Relaxed point defects in CdZn2Te2Se (Cmc21)

Each is one defect in a periodic cell, named by the atoms that it adds and removes. Nearby atoms may have rearranged, and its site needn't be the most stable one. Unless it was free, the lattice is the bulk crystal's, which may come from another functional.

Te in place of one Zn atom (Cd8Se8Te17Zn15, charge +2), relaxed in r2SCAN+rVV10:
48
Lattice="0 7.4466 -7.075 0 7.4466 7.075 12.7976 0 0" pbc="T T T"
Te 4.423 8.576 -4.674
Te 8.555 8.599 -4.663
Te 2.206 4.912 -4.623
Se 12.474 8.561 -4.551
Se 6.387 5.053 -4.439
Te 1.981 9.862 -3.767
Zn 4.337 6.086 -3.684
Zn 8.439 6.156 -3.715
Zn 10.593 9.915 -3.711
Cd 12.727 6.098 -3.499
Cd 6.531 10.088 -3.46
Te 2.203 2.527 -1.07
Te 10.537 2.561 -1.115
Te 4.205 6.26 -1.09
Te 8.622 6.284 -1.109
Te 10.584 10 -1.107
Te 4.229 13.71 -1.064
Te 8.62 13.722 -1.111
Se 6.407 2.418 -0.931
Se 12.795 6.1 -0.873
Se 6.431 9.852 -0.858
Te 2.263 10.014 -0.864
Se 12.78 13.528 -0.916
Zn 4.371 1.306 -0.284
Zn 2.072 5.002 -0.258
Cd 12.725 1.156 -0.154
Zn 8.436 1.278 -0.213
Zn 10.712 5.003 -0.198
Zn 8.492 8.721 -0.183
Zn 10.707 12.45 -0.19
Zn 2.066 12.586 -0.162
Zn 4.457 8.669 -0.145
Cd 6.442 4.902 -0.033
Cd 12.704 8.586 0.001
Cd 6.454 12.357 0.007
Te 10.592 4.887 2.421
Te 2.296 5.174 2.412
Te 8.62 8.602 2.43
Te 10.524 12.321 2.418
Te 4.18 8.656 2.464
Se 6.442 5.063 2.618
Se 12.776 8.791 2.636
Zn 8.496 6.165 3.35
Zn 10.702 9.885 3.344
Zn 4.519 6.251 3.425
Zn 2.03 9.888 3.361
Cd 12.697 6.311 3.542
Cd 6.443 9.997 3.497

Cd in place of one Se atom (Cd9Se7Te16Zn16, charge -2), relaxed in r2SCAN+rVV10:
48
Lattice="0 7.4466 -7.075 0 7.4466 7.075 12.7976 0 0" pbc="T T T"
Cd 0.137 9.195 -4.963
Te 8.43 8.553 -4.702
Te 10.763 5.053 -4.614
Te 4.323 8.592 -4.614
Te 1.981 5.175 -4.527
Se 6.389 4.946 -4.42
Zn 4.31 6.113 -3.765
Zn 8.484 6.072 -3.817
Zn 10.72 9.017 -3.532
Cd 6.403 10.07 -3.537
Zn 2.09 9.418 -3.432
Cd 12.615 7.17 -3.135
Te 10.38 2.663 -1.314
Te 2.243 2.576 -1.207
Te 4.176 6.282 -1.092
Te 8.633 6.29 -1.14
Se 12.792 13.513 -1.095
Te 4.193 13.727 -1.069
Te 8.62 13.704 -1.122
Te 10.589 10.036 -1.021
Se 6.359 2.419 -0.902
Se 6.419 9.855 -0.887
Te 2.275 10.071 -0.88
Se 0.026 6.097 -0.685
Cd 12.596 1.189 -0.403
Zn 8.431 1.288 -0.251
Zn 4.295 1.309 -0.176
Zn 8.489 8.734 -0.195
Zn 2.11 4.943 -0.079
Zn 10.712 4.987 -0.104
Zn 4.38 8.727 -0.127
Zn 10.768 12.518 -0.145
Zn 2.023 12.583 -0.074
Cd 6.416 4.945 -0.03
Cd 6.407 12.366 0.004
Cd 0.01 8.664 0.085
Te 8.66 8.524 2.414
Te 10.637 4.537 2.48
Te 2.325 4.7 2.534
Te 4.151 8.651 2.478
Se 6.437 5.113 2.636
Se 0.01 8.769 2.727
Zn 10.706 9.991 3.161
Zn 8.631 6.018 3.313
Cd 0.022 6.119 3.313
Zn 2.056 10.088 3.257
Zn 4.305 6.168 3.355
Cd 6.446 9.879 3.523

Cd in place of one Se atom (Cd9Se7Te16Zn16, charge -4), relaxed in r2SCAN+rVV10:
48
Lattice="0 7.4466 -7.075 0 7.4466 7.075 12.7976 0 0" pbc="T T T"
Zn 11.509 8.262 -4.817
Zn 1.248 8.434 -4.714
Te 2.101 4.931 -4.579
Te 10.666 4.94 -4.569
Te 3.955 8.716 -4.558
Te 8.82 8.723 -4.521
Se 6.381 5.155 -4.373
Zn 4.244 6.244 -3.77
Zn 8.512 6.25 -3.759
Cd 6.38 9.838 -3.632
Cd 12.662 10.277 -3.404
Cd 0.02 6.7 -3.171
Te 2.276 2.618 -1.148
Te 10.599 2.597 -1.109
Te 4.204 6.319 -1.079
Te 8.617 6.296 -1.07
Te 2.22 9.969 -1.105
Te 10.589 9.966 -1.055
Se 0.007 13.467 -1.052
Te 4.171 13.726 -1.027
Te 8.643 13.752 -1.011
Se 6.405 9.895 -0.864
Se 6.413 2.414 -0.763
Se 0.019 6.083 -0.597
Zn 4.298 1.294 -0.075
Zn 4.327 8.806 -0.13
Zn 8.462 8.779 -0.124
Zn 2.014 12.382 -0.137
Zn 10.792 12.399 -0.131
Cd 0.065 1.115 0.04
Zn 8.532 1.328 -0.044
Zn 2.149 5.02 -0.027
Zn 10.695 5.008 -0.027
Cd 6.413 12.385 0.039
Cd 6.4 4.969 0.071
Cd 0.029 8.694 0.115
Te 2.343 4.856 2.544
Te 4.261 8.675 2.504
Te 8.531 8.704 2.518
Te 10.449 4.893 2.552
Se 6.405 5.069 2.722
Se 12.793 8.788 2.762
Zn 2.104 9.934 3.319
Cd 0.014 6.188 3.355
Zn 4.352 6.213 3.395
Zn 8.43 6.251 3.417
Zn 10.694 9.948 3.354
Cd 6.381 10.119 3.665

Cd in place of one Se atom (Cd9Se7Te16Zn16, charge +1, atomic moments summing to 0.4 μB), relaxed in r2SCAN+rVV10:
48
Lattice="0 7.4466 -7.075 0 7.4466 7.075 12.7976 0 0" pbc="T T T"
Te 10.587 4.938 -4.598
Te 2.182 4.969 -4.606
Te 4.202 8.578 -4.646
Te 8.59 8.575 -4.636
Se 6.393 5.018 -4.415
Cd 0.007 8.841 -4.398
Zn 4.354 6.12 -3.677
Zn 8.431 6.12 -3.673
Zn 2.428 10.046 -3.525
Cd 6.393 9.981 -3.525
Zn 10.394 10.007 -3.508
Cd 12.769 6.182 -3.354
Te 10.567 2.54 -1.124
Te 2.259 2.552 -1.143
Te 8.619 6.25 -1.061
Te 4.185 6.258 -1.066
Te 4.197 13.703 -1.063
Te 8.616 13.706 -1.062
Te 2.227 10.001 -0.975
Te 10.57 10 -0.958
Se 6.406 2.396 -0.875
Se 6.403 9.832 -0.883
Se 0.004 13.57 -0.911
Se 12.793 6.059 -0.741
Zn 4.347 1.287 -0.216
Zn 8.468 1.29 -0.209
Zn 10.7 4.946 -0.154
Zn 2.099 4.956 -0.168
Zn 2.05 12.508 -0.155
Cd 0.026 1.213 -0.086
Zn 4.376 8.695 -0.144
Zn 8.423 8.687 -0.14
Zn 10.759 12.507 -0.147
Cd 6.397 4.896 0.009
Cd 0.001 8.584 0.014
Cd 6.408 12.336 0.014
Te 2.211 4.916 2.469
Te 10.586 4.889 2.48
Te 4.177 8.621 2.466
Te 8.617 8.603 2.471
Se 6.392 5.033 2.661
Se 0 8.792 2.653
Zn 2.066 9.922 3.317
Zn 10.725 9.892 3.339
Zn 4.362 6.171 3.394
Zn 8.433 6.151 3.394
Cd 12.789 6.29 3.538
Cd 6.4 9.964 3.551

Cd in place of one Se atom (Cd9Se7Te16Zn16, charge -1, atomic moments summing to 0.5 μB), relaxed in r2SCAN+rVV10:
48
Lattice="0 7.4466 -7.075 0 7.4466 7.075 12.7976 0 0" pbc="T T T"
Te 8.514 8.577 -4.685
Te 1.929 5.167 -4.551
Te 4.251 8.666 -4.63
Cd 0.183 9.056 -4.642
Se 6.274 5.009 -4.436
Zn 8.345 6.11 -3.794
Zn 4.225 6.186 -3.735
Zn 2.262 10.079 -3.631
Cd 6.417 10.049 -3.533
Cd 12.316 6.566 -3.383
Zn 10.732 8.687 -3.305
Te 2.27 2.58 -1.166
Te 10.558 2.586 -1.195
Te 4.204 6.304 -1.096
Te 8.664 6.258 -1.134
Se 12.793 13.523 -1.053
Te 4.192 13.74 -1.051
Te 10.594 9.994 -1.026
Te 2.263 10.059 -1
Se 6.431 2.428 -0.899
Se 6.444 9.853 -0.888
Se 0.041 6.083 -0.784
Zn 8.5 1.29 -0.256
Cd 12.778 1.147 -0.197
Zn 4.364 1.33 -0.196
Zn 2.121 4.981 -0.16
Zn 8.493 8.703 -0.167
Zn 4.379 8.76 -0.166
Zn 10.746 12.509 -0.233
Zn 10.767 4.99 -0.087
Zn 2.02 12.534 -0.109
Cd 6.432 4.948 -0.023
Cd 0.026 8.618 0.009
Cd 6.419 12.365 -0.009
Te 8.616 8.505 2.445
Te 10.469 12.278 2.363
Te 10.644 4.557 2.481
Te 2.342 5.045 2.46
Te 4.166 8.757 2.451
Se 6.422 5.101 2.64
Se 0.02 8.784 2.662
Zn 8.618 6.001 3.294
Zn 10.706 9.843 3.274
Zn 2.023 10.085 3.302
Cd 12.72 6.194 3.36
Zn 4.41 6.313 3.391
Cd 6.452 9.956 3.527
Te 8.612 6.264 5.931

Cd in place of one Se atom (Cd9Se7Te16Zn16, charge -3, atomic moments summing to 0.5 μB), relaxed in r2SCAN+rVV10:
48
Lattice="0 7.4466 -7.075 0 7.4466 7.075 12.7976 0 0" pbc="T T T"
Zn 11.537 8.33 -4.699
Te 10.66 4.893 -4.572
Te 2.104 4.964 -4.564
Zn 1.178 8.646 -4.597
Te 3.927 8.69 -4.562
Te 8.835 8.693 -4.556
Se 6.394 5.125 -4.404
Zn 4.282 6.222 -3.77
Zn 8.518 6.212 -3.776
Cd 6.372 9.901 -3.621
Cd 12.648 10.449 -3.285
Cd 12.786 6.609 -3.227
Te 2.242 2.591 -1.114
Te 10.569 2.572 -1.118
Te 4.201 6.299 -1.087
Te 8.625 6.286 -1.089
Te 2.228 9.982 -1.082
Te 10.614 9.966 -1.045
Se 0.009 13.5 -1.013
Te 4.174 13.719 -1.029
Te 8.645 13.719 -1.03
Se 6.41 9.863 -0.901
Se 6.4 2.396 -0.771
Se 0.029 6.069 -0.632
Zn 8.475 8.76 -0.153
Zn 4.291 1.283 -0.087
Zn 8.506 1.288 -0.085
Zn 10.708 4.997 -0.07
Zn 4.328 8.781 -0.139
Zn 2.016 12.395 -0.128
Zn 10.798 12.399 -0.127
Zn 2.141 5.008 -0.023
Cd 6.407 4.954 0.041
Cd 6.411 12.366 0.006
Cd 0.012 1.158 0.088
Cd 0.045 8.665 0.099
Te 10.504 4.903 2.52
Te 4.242 8.695 2.5
Te 8.528 8.67 2.49
Te 2.346 4.868 2.55
Se 6.41 5.067 2.7
Se 0.011 8.806 2.743
Zn 10.692 9.893 3.348
Cd 0.043 6.24 3.388
Zn 4.353 6.229 3.396
Zn 8.462 6.214 3.405
Zn 2.091 9.962 3.353
Cd 6.389 10.093 3.653

Cd in place of one Te atom (Cd9Se8Te15Zn16, charge -2), relaxed in r2SCAN+rVV10:
48
Lattice="0 7.4466 -7.075 0 7.4466 7.075 12.7976 0 0" pbc="T T T"
Te 4.121 8.613 -4.694
Te 8.565 8.612 -4.649
Se 12.687 8.706 -4.607
Te 2.253 4.921 -4.455
Se 6.408 5.029 -4.433
Zn 10.713 9.874 -3.813
Zn 8.488 6.132 -3.744
Zn 4.401 6.24 -3.652
Zn 1.818 9.886 -3.697
Cd 12.796 6.291 -3.472
Cd 6.31 9.912 -3.5
Cd 2.727 10.069 -1.411
Te 10.644 9.97 -1.184
Te 10.558 2.646 -1.118
Te 8.622 6.194 -1.098
Te 2.242 2.529 -1.028
Te 4.261 6.336 -1.029
Te 3.906 13.346 -1.022
Se 12.721 13.55 -0.961
Se 6.326 2.29 -0.898
Se 6.59 9.785 -0.86
Se 0.073 6.453 -0.849
Zn 2.042 5.123 -0.29
Zn 10.648 12.45 -0.29
Zn 4.296 1.008 -0.22
Cd 12.738 1.164 -0.162
Zn 8.448 1.312 -0.208
Zn 10.901 5.161 -0.24
Zn 8.611 8.669 -0.221
Cd 6.352 4.816 -0.004
Zn 4.4 8.902 -0.03
Cd 6.314 12.289 -0.029
Cd 0.383 9.615 0.066
Zn 1.571 11.984 0.089
Te 2.208 4.882 2.311
Te 10.577 4.911 2.395
Te 8.652 8.614 2.429
Te 10.615 12.339 2.387
Te 4.21 8.536 2.594
Se 0.034 8.761 2.639
Se 6.387 4.994 2.667
Zn 8.445 6.151 3.331
Zn 10.786 9.88 3.339
Zn 4.287 6.049 3.441
Zn 2.075 9.869 3.44
Cd 0.051 6.226 3.455
Cd 6.415 9.963 3.531
Te 8.517 6.286 5.967

Cd in place of one Te atom (Cd9Se8Te15Zn16, charge -4), relaxed in r2SCAN+rVV10:
48
Lattice="0 7.4466 -7.075 0 7.4466 7.075 12.7976 0 0" pbc="T T T"
Te 4.071 8.601 -4.687
Te 2.188 4.906 -4.603
Se 12.597 8.665 -4.581
Te 8.429 8.683 -4.536
Se 6.384 5.027 -4.435
Zn 4.31 6.174 -3.713
Zn 8.449 6.161 -3.725
Zn 10.653 9.841 -3.666
Cd -0.001 6.229 -3.457
Zn 1.736 9.634 -3.364
Cd 6.053 10.017 -3.295
Cd 3.413 10.703 -1.656
Te 10.505 2.565 -1.128
Te 4.24 6.187 -1.07
Te 8.651 6.271 -1.08
Te 10.909 9.897 -1.055
Te 8.526 13.647 -1.06
Te 2.201 2.581 -1.04
Se 12.679 13.629 -1.005
Te 4.046 13.734 -0.968
Se 6.476 2.414 -0.889
Se 12.744 6.284 -0.835
Cd 1.221 9.184 -0.688
Se 6.498 9.679 -0.705
Zn 10.71 12.388 -0.284
Zn 4.403 1.295 -0.203
Zn 10.8 5.011 -0.19
Zn 1.979 5.11 -0.197
Zn 8.695 8.817 -0.225
Zn 1.497 11.841 -0.196
Zn 8.463 1.222 -0.108
Cd 12.739 1.194 -0.12
Zn 3.794 8.669 -0.07
Cd 6.243 12.235 -0.053
Cd 6.442 4.911 0.04
Te 2.15 4.813 2.411
Te 10.565 12.339 2.406
Te 10.557 4.879 2.457
Te 8.668 8.596 2.464
Se 0.046 8.828 2.453
Te 4.178 8.579 2.594
Se 6.338 5.035 2.695
Zn 10.841 9.847 3.312
Zn 8.425 6.136 3.368
Cd 0.033 6.375 3.403
Zn 2.012 9.893 3.415
Zn 4.216 6.104 3.492
Cd 6.421 9.951 3.515

Cd in place of one Te atom (Cd9Se8Te15Zn16, charge +1, atomic moments summing to 0.5 μB), relaxed in r2SCAN+rVV10:
48
Lattice="0 7.4466 -7.075 0 7.4466 7.075 12.7976 0 0" pbc="T T T"
Te 4.194 8.615 -4.68
Te 2.216 4.891 -4.558
Te 10.575 4.9 -4.641
Te 8.623 8.626 -4.634
Se 12.793 8.766 -4.479
Se 6.412 5.05 -4.428
Zn 4.373 6.183 -3.754
Zn 2.06 9.885 -3.819
Zn 10.752 9.886 -3.751
Zn 8.468 6.171 -3.721
Cd 12.758 6.285 -3.566
Cd 6.398 9.983 -3.595
Cd 2.26 9.983 -1.196
Te 2.214 2.529 -1.091
Te 10.572 2.566 -1.098
Te 4.144 6.275 -1.124
Te 8.612 6.274 -1.093
Te 10.64 9.986 -1.111
Te 4.158 13.599 -1.123
Te 8.61 13.725 -1.108
Se 6.375 2.381 -0.897
Se 0.013 6.182 -0.915
Se 6.379 9.855 -0.92
Se 12.78 13.523 -0.925
Zn 4.33 1.226 -0.231
Zn 8.453 1.294 -0.189
Zn 2.025 5.003 -0.211
Zn 10.755 5.034 -0.191
Zn 8.479 8.737 -0.198
Zn 10.703 12.443 -0.185
Cd 12.766 1.171 -0.054
Cd 6.396 4.901 -0.027
Zn 4.535 8.578 -0.029
Cd 6.433 12.358 0.009
Zn 2.014 12.669 -0.014
Cd 12.79 8.641 0.098
Te 2.213 4.911 2.398
Te 10.581 4.902 2.433
Te 8.612 8.617 2.425
Te 4.187 8.634 2.515
Se 6.401 5.051 2.624
Se 12.769 8.767 2.705
Zn 4.333 6.126 3.308
Zn 8.461 6.158 3.341
Zn 2.025 9.864 3.372
Zn 10.7 9.9 3.357
Cd 0.002 6.232 3.491
Cd 6.442 10 3.539

Cd in place of one Te atom (Cd9Se8Te15Zn16, charge -1, atomic moments summing to 0.5 μB), relaxed in r2SCAN+rVV10:
48
Lattice="0 7.4466 -7.075 0 7.4466 7.075 12.7976 0 0" pbc="T T T"
Te 4.238 8.563 -4.717
Te 8.633 8.618 -4.645
Te 2.218 4.924 -4.489
Se 12.794 8.731 -4.481
Se 6.41 5.022 -4.444
Zn 2.081 9.831 -3.835
Zn 10.773 9.891 -3.755
Zn 8.473 6.148 -3.734
Zn 4.385 6.17 -3.674
Cd 6.395 9.946 -3.532
Cd 12.772 6.266 -3.424
Cd 2.712 10.109 -1.377
Te 10.565 2.624 -1.102
Te 4.215 6.225 -1.055
Te 8.606 6.207 -1.095
Te 10.621 9.962 -1.135
Te 3.898 13.378 -1.062
Te 8.498 13.723 -1.103
Te 2.235 2.509 -1.036
Se 6.332 2.289 -0.929
Se 6.537 9.795 -0.881
Se 12.669 13.612 -0.95
Se 0.04 6.42 -0.809
Zn 4.302 1.036 -0.252
Zn 1.967 5.063 -0.264
Zn 10.627 12.449 -0.271
Zn 8.449 1.302 -0.205
Zn 10.861 5.133 -0.226
Zn 4.457 8.695 -0.153
Zn 8.567 8.667 -0.187
Cd 12.744 1.198 -0.048
Cd 6.385 4.805 -0.009
Zn 1.561 12.121 0.037
Cd 6.296 12.312 -0.032
Cd 0.354 9.732 0.142
Te 2.196 4.878 2.359
Te 10.564 4.901 2.411
Te 8.647 8.615 2.445
Te 10.599 12.352 2.403
Te 4.169 8.574 2.494
Se 0.018 8.767 2.636
Se 6.377 5.017 2.65
Zn 8.439 6.154 3.338
Zn 10.776 9.892 3.349
Zn 4.289 6.098 3.394
Zn 2.043 9.879 3.431
Cd 0.008 6.234 3.464
Cd 6.399 9.949 3.496

Cd in place of one Te atom (Cd9Se8Te15Zn16, charge -3, atomic moments summing to 0.5 μB), relaxed in r2SCAN+rVV10:
48
Lattice="0 7.4466 -7.075 0 7.4466 7.075 12.7976 0 0" pbc="T T T"
Te 4.056 8.598 -4.7
Te 8.45 8.67 -4.559
Se 12.6 8.668 -4.571
Te 2.185 4.899 -4.51
Se 6.359 5.031 -4.422
Zn 4.319 6.206 -3.679
Zn 8.434 6.161 -3.727
Zn 10.648 9.854 -3.668
Cd 12.738 6.234 -3.462
Zn 1.731 9.724 -3.472
Cd 6.125 9.97 -3.344
Cd 3.463 10.607 -1.747
Te 10.533 2.573 -1.105
Te 8.632 6.235 -1.081
Te 10.878 9.905 -1.06
Te 8.538 13.679 -1.061
Te 2.188 2.542 -1.034
Te 4.163 6.291 -1.034
Se 12.747 13.538 -0.964
Te 4.001 13.582 -0.993
Se 6.387 2.386 -0.9
Se 12.784 6.352 -0.84
Cd 1.122 9.41 -0.739
Se 6.569 9.691 -0.728
Zn 10.707 12.388 -0.265
Zn 4.34 1.198 -0.211
Zn 1.956 5.079 -0.225
Zn 10.836 5.057 -0.2
Zn 8.719 8.755 -0.201
Cd 12.732 1.126 -0.117
Zn 8.433 1.271 -0.133
Cd 6.366 4.915 0.007
Zn 4.025 8.821 -0.017
Zn 1.715 11.951 -0.046
Cd 6.302 12.235 -0.038
Te 2.119 4.815 2.391
Te 10.555 4.884 2.448
Se 0.018 8.799 2.444
Te 10.542 12.327 2.41
Te 8.658 8.599 2.476
Te 4.139 8.555 2.616
Se 6.343 5.012 2.677
Zn 10.835 9.844 3.339
Zn 4.218 6.041 3.444
Zn 8.421 6.136 3.365
Cd 0.006 6.364 3.441
Zn 1.955 9.856 3.432
Cd 6.4 9.949 3.503

Zn in place of one Se atom (Cd8Se7Te16Zn17, charge +2), relaxed in r2SCAN+rVV10:
48
Lattice="0 7.4466 -7.075 0 7.4466 7.075 12.7976 0 0" pbc="T T T"
Te 4.223 8.563 -4.651
Te 2.201 4.964 -4.614
Te 10.592 4.957 -4.623
Te 8.561 8.564 -4.639
Se 6.398 5.009 -4.429
Zn 4.372 6.117 -3.685
Zn 8.426 6.114 -3.687
Zn 2.37 9.986 -3.644
Zn 10.422 9.989 -3.645
Cd 12.791 6.296 -3.543
Cd 6.384 10.006 -3.54
Zn 0.007 8.988 -3.037
Te 2.299 2.589 -1.079
Te 10.502 2.585 -1.08
Te 8.598 6.246 -1.081
Te 4.205 6.253 -1.078
Te 4.203 13.691 -1.103
Te 8.605 13.7 -1.106
Te 2.201 9.985 -1.022
Te 10.613 9.973 -1.025
Se 6.4 2.38 -0.913
Se 0.001 6.143 -0.865
Se 6.406 9.839 -0.9
Se 0 13.5 -0.884
Cd 0.003 1.173 -0.619
Zn 4.379 1.245 -0.206
Zn 8.42 1.249 -0.195
Zn 2.077 5.037 -0.186
Zn 10.726 5.032 -0.188
Zn 4.394 8.681 -0.16
Zn 8.415 8.674 -0.169
Zn 2.097 12.5 -0.153
Zn 10.7 12.49 -0.165
Cd 6.399 4.863 -0.001
Cd 6.41 12.337 0.006
Cd 0.014 8.584 0.174
Te 2.206 4.903 2.445
Te 10.595 4.906 2.441
Te 4.154 8.624 2.449
Te 8.64 8.621 2.442
Se 6.397 5.044 2.636
Se 0 8.795 2.774
Zn 4.359 6.166 3.349
Zn 8.439 6.163 3.347
Zn 2.092 9.948 3.364
Zn 10.702 9.939 3.363
Cd 0.001 6.233 3.539
Cd 6.397 9.946 3.512

Zn in place of one Se atom (Cd8Se7Te16Zn17, charge -2), relaxed in r2SCAN+rVV10:
48
Lattice="0 7.4466 -7.075 0 7.4466 7.075 12.7976 0 0" pbc="T T T"
Zn 0.216 9.039 -4.811
Te 8.448 8.551 -4.704
Te 10.725 5.03 -4.629
Te 4.342 8.599 -4.617
Te 1.977 5.176 -4.536
Se 6.375 4.942 -4.427
Zn 4.305 6.118 -3.768
Zn 8.464 6.072 -3.811
Zn 10.807 9.09 -3.726
Zn 2.096 9.487 -3.535
Cd 6.424 10.075 -3.529
Cd 12.573 7.099 -3.171
Te 10.42 2.637 -1.265
Te 2.211 2.563 -1.176
Te 4.172 6.284 -1.096
Te 8.624 6.283 -1.138
Te 10.599 10.018 -1.099
Te 4.186 13.728 -1.073
Te 8.619 13.697 -1.125
Se 12.788 13.584 -1.031
Se 6.357 2.411 -0.921
Se 6.428 9.852 -0.883
Te 2.264 10.059 -0.938
Se 0.012 6.099 -0.698
Zn 8.425 1.283 -0.256
Zn 4.289 1.311 -0.181
Zn 8.512 8.739 -0.204
Zn 10.776 12.486 -0.171
Cd 12.592 1.242 -0.132
Zn 2.1 4.95 -0.09
Zn 10.706 4.989 -0.105
Zn 4.37 8.738 -0.14
Zn 2.015 12.561 -0.091
Cd 6.407 4.933 -0.039
Cd 6.401 12.369 -0.006
Cd -0.001 8.67 0.066
Te 8.683 8.535 2.412
Te 10.643 4.557 2.482
Te 2.3 4.736 2.526
Te 4.132 8.659 2.472
Se 6.432 5.114 2.628
Se 0.009 8.768 2.709
Zn 10.731 9.989 3.214
Zn 8.625 6.027 3.311
Zn 2.031 10.094 3.284
Cd 0.012 6.14 3.384
Zn 4.302 6.171 3.353
Cd 6.445 9.867 3.5

Zn in place of one Se atom (Cd8Se7Te16Zn17, charge -4), relaxed in r2SCAN+rVV10:
48
Lattice="0 7.4466 -7.075 0 7.4466 7.075 12.7976 0 0" pbc="T T T"
Te 2.048 4.981 -4.566
Te 4.244 8.608 -4.621
Te 8.56 8.614 -4.628
Te 10.754 4.998 -4.547
Se 6.407 5.08 -4.441
Cd 12.769 7.405 -3.892
Zn 4.268 6.122 -3.777
Zn 8.535 6.138 -3.764
Zn 1.841 9.302 -3.597
Zn 10.941 9.376 -3.605
Cd 6.405 10.013 -3.587
Te 2.168 2.478 -1.149
Te 10.66 2.468 -1.127
Te 4.15 6.211 -1.098
Te 8.641 6.214 -1.088
Se 12.794 13.3 -1.108
Te 4.161 13.699 -1.086
Te 8.629 13.703 -1.075
Se 12.787 6.059 -0.971
Te 2.257 9.932 -0.999
Te 10.539 9.955 -0.992
Se 6.4 9.835 -0.913
Se 6.409 2.388 -0.841
Zn 4.281 1.298 -0.184
Zn 8.535 1.301 -0.187
Zn 4.361 8.676 -0.169
Zn 8.443 8.684 -0.162
Zn 1.962 4.924 -0.125
Zn 10.82 4.916 -0.114
Zn 2.039 12.379 -0.102
Zn 10.751 12.402 -0.08
Cd 6.392 4.928 0.009
Cd 12.791 8.514 0.001
Cd 6.394 12.359 -0.025
Cd 0.034 0.707 0.33
Zn 0 2.529 2.124
Te 2.361 4.799 2.477
Te 10.427 4.833 2.494
Te 4.242 8.7 2.457
Te 8.564 8.73 2.466
Se 6.406 5.114 2.67
Se 12.795 8.711 2.663
Cd 0.007 6.076 3.312
Zn 4.31 6.244 3.32
Zn 8.483 6.278 3.339
Zn 2.059 9.95 3.311
Zn 10.75 9.969 3.338
Cd 6.387 10.073 3.602

Zn in place of one Se atom (Cd8Se7Te16Zn17, charge -1, atomic moments summing to 0.5 μB), relaxed in r2SCAN+rVV10:
48
Lattice="0 7.4466 -7.075 0 7.4466 7.075 12.7976 0 0" pbc="T T T"
Zn 0.211 9.001 -4.66
Te 1.903 5.184 -4.568
Te 4.238 8.638 -4.645
Te 8.527 8.571 -4.649
Se 6.29 4.989 -4.439
Zn 4.215 6.145 -3.765
Zn 8.348 6.108 -3.766
Zn 2.165 9.987 -3.731
Zn 10.816 9.143 -3.467
Cd 6.396 10.026 -3.548
Cd 12.207 6.804 -3.364
Te 2.295 2.595 -1.197
Te 10.594 2.529 -1.148
Te 8.661 6.234 -1.103
Te 4.201 6.291 -1.118
Te 2.235 10.03 -1.063
Te 4.182 13.719 -1.082
Te 8.621 13.693 -1.112
Te 10.572 10.003 -0.982
Se 12.792 13.559 -1.003
Se 6.437 2.401 -0.908
Se 6.436 9.834 -0.895
Se 12.792 6.096 -0.819
Zn 4.361 1.304 -0.204
Zn 8.498 1.275 -0.213
Zn 2.097 5.003 -0.199
Zn 4.357 8.745 -0.196
Zn 10.764 12.505 -0.171
Cd 0.075 1.184 -0.083
Zn 10.766 4.934 -0.086
Zn 8.475 8.684 -0.147
Zn 2.019 12.494 -0.124
Cd 6.408 4.921 -0.031
Cd 0.017 8.622 0.021
Cd 6.405 12.346 -0.015
Te 2.323 4.994 2.426
Te 4.159 8.741 2.425
Te 10.513 12.325 2.435
Te 10.687 4.52 2.516
Te 8.666 8.491 2.468
Se 6.429 5.088 2.635
Se 0.025 8.771 2.669
Zn 8.62 5.971 3.329
Zn 10.741 9.869 3.317
Zn 2.025 10.102 3.267
Cd 12.766 6.192 3.42
Zn 4.385 6.28 3.355
Cd 6.457 9.923 3.511

Zn in place of one Se atom (Cd8Se7Te16Zn17, charge -3, atomic moments summing to 0.5 μB), loosely relaxed in r2SCAN+rVV10:
48
Lattice="0 7.4466 -7.075 0 7.4466 7.075 12.7976 0 0" pbc="T T T"
Zn 0.049 9.579 -4.804
Te 4.371 8.56 -4.667
Te 2.048 5.027 -4.591
Te 10.766 5.076 -4.565
Te 8.54 8.605 -4.63
Se 6.413 4.985 -4.435
Zn 4.305 6.081 -3.792
Zn 8.495 6.122 -3.77
Zn 2.005 8.972 -3.592
Zn 10.848 9.405 -3.571
Cd 6.429 10.058 -3.551
Cd 12.686 7.289 -3.426
Te 10.583 2.549 -1.166
Te 2.274 2.564 -1.225
Te 4.155 6.263 -1.121
Te 8.623 6.258 -1.094
Te 2.225 9.992 -1.052
Te 4.164 13.699 -1.113
Te 8.611 13.714 -1.083
Te 10.541 10.019 -0.969
Se 0.007 13.492 -1.05
Se 6.41 2.4 -0.88
Se 6.382 9.843 -0.899
Se 12.775 6.077 -0.841
Zn 4.31 1.288 -0.219
Zn 8.504 1.302 -0.191
Zn 4.307 8.726 -0.186
Zn 8.44 8.719 -0.164
Zn 2.03 4.963 -0.127
Zn 10.744 4.958 -0.084
Zn 2.031 12.445 -0.122
Zn 10.771 12.493 -0.11
Cd 0.077 1.062 0.034
Cd 6.377 4.936 -0.028
Cd 0.002 8.593 0.031
Cd 6.385 12.361 -0.017
Te 4.192 8.613 2.434
Te 2.239 4.663 2.471
Te 10.48 4.753 2.52
Te 8.635 8.667 2.461
Se 6.379 5.111 2.635
Se 0.009 8.749 2.688
Zn 2.087 9.984 3.243
Zn 4.219 6.123 3.301
Zn 8.493 6.191 3.334
Zn 10.767 10.024 3.3
Cd 0.001 6.122 3.354
Cd 6.39 9.944 3.549
